Relaxed structures: C2/m TaTe2(20-1) on Fm-3m RbBr(100)

4 cells of TaTe2(20-1) on 6 of RbBr(100), with [1-32] along [01-3]; the film is strained by +2.9% and −3.5% in the plane and +0.9% along its normal. The learned potential PET-MAD placed the film on the substrate, for up to three pairs of terminations. DFT then relaxed up to 6 Å on each side of the interface, with the rest of the substrate held and the rest of the film rigid, and the same atoms of each slab alone.

The interface (36 Br, 36 Rb, 24 Ta and 48 Te atoms), relaxed in r2SCAN+rVV10:
144
Lattice="4.8483 9.6966 0 -9.6966 9.6966 0 0 0 44.8" pbc="T T F"
Rb -2.424 2.425 6.739
Br -0.001 4.847 6.738
Rb -7.272 7.273 6.739
Rb -2.424 7.273 6.739
Rb 2.424 7.273 6.739
Br -4.849 9.696 6.738
Br -0.001 9.696 6.738
Br 4.847 9.696 6.738
Rb -7.272 12.121 6.739
Rb -2.424 12.121 6.739
Br -4.849 14.544 6.738
Br -0.001 14.544 6.738
Rb -4.837 4.857 10.153
Rb 0.011 4.857 10.153
Br -2.429 7.272 10.161
Br 2.419 7.272 10.161
Rb -9.685 9.705 10.153
Rb -4.837 9.705 10.153
Rb 0.011 9.705 10.153
Br -7.277 12.121 10.161
Br -2.429 12.121 10.161
Br 2.419 12.121 10.161
Rb -4.837 14.554 10.153
Br -2.429 16.969 10.161
Br 0 0 13.593
Rb -2.424 2.424 13.593
Br -4.848 4.848 13.593
Br 0 4.848 13.593
Rb -7.272 7.272 13.593
Rb -2.424 7.272 13.593
Rb 2.424 7.272 13.593
Br -4.848 9.697 13.593
Br 0 9.697 13.593
Rb -7.272 12.121 13.593
Rb -2.424 12.121 13.593
Br -4.848 14.545 13.593
Rb 0 0 17.021
Br -2.424 2.424 17.021
Rb -4.848 4.848 17.021
Rb 0 4.848 17.021
Br -7.272 7.272 17.021
Br -2.424 7.272 17.021
Br 2.424 7.272 17.021
Rb -4.848 9.697 17.021
Rb 0 9.697 17.021
Br -7.272 12.121 17.021
Br -2.424 12.121 17.021
Rb -4.848 14.545 17.021
Br -0.004 4.864 20.419
Rb -7.278 7.277 20.45
Rb -2.44 7.288 20.439
Rb 2.452 7.287 20.372
Rb -2.423 12.095 20.434
Br -4.835 14.53 20.43
Br -9.679 9.71 20.499
Br -4.865 9.699 20.488
Br 0.007 9.69 20.464
Rb -7.276 12.124 20.467
Rb 2.435 12.107 20.471
Br -0.001 14.534 20.453
Br 2.518 7.302 23.686
Rb 0.006 4.933 23.766
Br -2.475 7.29 23.845
Br -2.429 12.042 23.832
Rb -4.815 14.536 23.805
Rb -0.018 14.514 23.831
Br -2.383 2.429 23.918
Rb -4.901 9.693 23.949
Rb 0.033 9.67 23.894
Br -7.292 12.172 23.913
Br -2.442 16.952 23.87
Rb -9.656 9.716 24.01
Te -5.441 6.897 27.205
Te 1.784 6.887 27.229
Te 0.209 3.697 27.31
Te -3.464 3.763 27.347
Te -5.892 13.449 27.338
Te -2.209 13.433 27.291
Te -1.815 6.743 27.542
Te -4.255 16.446 27.504
Te -3.84 10.14 27.771
Te 3.422 10.131 27.777
Te -7.477 10.157 27.774
Te -0.213 10.162 27.798
Ta -1.605 2.97 29.234
Ta -4.004 12.677 29.221
Ta -3.963 5.831 29.324
Ta 0.355 5.754 29.322
Ta -5.606 8.588 29.319
Ta -2.005 8.648 29.342
Ta 1.671 8.59 29.338
Ta -7.684 12.697 29.279
Ta -0.429 12.711 29.282
Ta -6.392 15.519 29.315
Ta -2.068 15.479 29.291
Ta -4.402 18.339 29.33
Te -5.79 11.138 30.74
Te 0.254 1.468 30.775
Te 1.464 11.14 30.755
Te -2.173 11.181 30.791
Te -1.778 4.843 31.075
Te -4.197 14.552 31.056
Te -7.408 7.848 31.236
Te -0.141 7.845 31.24
Te -3.799 7.886 31.275
Te 3.488 7.88 31.267
Te 1.872 4.711 31.38
Te -0.567 14.424 31.374
Te -7.644 10.216 34.131
Te -4.007 10.216 34.131
Te -0.371 10.216 34.131
Te 3.265 10.216 34.131
Te 0.015 3.584 34.188
Te -6.045 13.281 34.188
Te -2.409 13.281 34.188
Te 1.227 13.281 34.188
Te -5.669 6.946 34.654
Te -2.033 6.946 34.654
Te 1.604 6.946 34.654
Te -4.457 16.643 34.654
Ta -1.784 2.598 36.111
Ta -9.44 9.514 36.054
Ta -5.803 9.514 36.054
Ta -2.167 9.514 36.054
Ta 1.469 9.514 36.054
Ta -7.844 12.295 36.111
Ta -4.208 12.295 36.111
Ta -0.572 12.295 36.111
Ta -3.817 5.389 36.157
Ta -0.18 5.389 36.157
Ta -6.241 15.085 36.157
Ta -2.605 15.085 36.157
Te -7.597 7.959 37.586
Te -3.961 7.959 37.586
Te -0.325 7.959 37.586
Te 3.312 7.959 37.586
Te 0.058 1.599 38.042
Te -6.002 11.296 38.042
Te -2.366 11.296 38.042
Te 1.27 11.296 38.042
Te -1.978 4.693 38.081
Te 1.658 4.693 38.081
Te -4.402 14.389 38.081
Te -0.766 14.389 38.081

The strained slab of C2/m TaTe2(20-1) alone (24 Ta and 48 Te atoms), relaxed in r2SCAN+rVV10:
72
Lattice="4.8483 9.6966 0 -9.6966 9.6966 0 0 0 24" pbc="T T F"
Te -5.42 6.83 6.543
Te 1.852 6.83 6.543
Te 0.254 3.632 6.641
Te -2.169 13.328 6.639
Te -3.424 3.674 6.682
Te -5.848 13.371 6.682
Te -1.781 6.679 6.861
Te -4.205 16.376 6.861
Te -3.798 10.059 7.138
Te 3.474 10.059 7.137
Te -7.436 10.082 7.152
Te -0.163 10.082 7.151
Ta -1.551 2.901 8.577
Ta 0.403 5.695 8.629
Ta -3.926 5.754 8.644
Ta -7.649 12.633 8.631
Ta -3.974 12.598 8.576
Ta -0.376 12.633 8.631
Ta -2.021 15.389 8.629
Ta -6.35 15.453 8.643
Ta -5.558 8.51 8.676
Ta 1.716 8.51 8.676
Ta -1.944 8.568 8.692
Ta -4.373 18.265 8.692
Te 0.294 1.401 10.131
Te -5.758 11.065 10.096
Te -2.13 11.097 10.131
Te 1.514 11.064 10.096
Te -1.733 4.781 10.402
Te -4.157 14.477 10.401
Te -7.364 7.763 10.584
Te -3.747 7.8 10.619
Te -0.091 7.763 10.586
Te 3.525 7.799 10.621
Te 1.905 4.652 10.713
Te -0.519 14.348 10.713
Te 0.052 3.511 13.53
Te -7.606 10.144 13.473
Te -3.97 10.144 13.473
Te -0.334 10.144 13.473
Te 3.302 10.144 13.473
Te -6.008 13.208 13.53
Te -2.372 13.208 13.53
Te 1.264 13.208 13.53
Te -5.631 6.873 13.996
Te -1.995 6.873 13.996
Te 1.641 6.873 13.996
Te -4.419 16.57 13.996
Ta -9.402 9.441 15.397
Ta -5.766 9.441 15.397
Ta -2.13 9.441 15.397
Ta 1.506 9.441 15.397
Ta -1.746 2.526 15.453
Ta -3.779 5.316 15.499
Ta -0.143 5.316 15.499
Ta -7.807 12.222 15.453
Ta -4.171 12.222 15.453
Ta -0.534 12.222 15.453
Ta -6.204 15.013 15.499
Ta -2.567 15.013 15.499
Te -7.56 7.886 16.929
Te -3.924 7.886 16.929
Te -0.287 7.886 16.929
Te 3.349 7.886 16.929
Te 0.095 1.527 17.384
Te -1.94 4.62 17.424
Te 1.696 4.62 17.424
Te -5.965 11.223 17.384
Te -2.329 11.223 17.384
Te 1.307 11.223 17.384
Te -4.364 14.317 17.424
Te -0.728 14.317 17.424
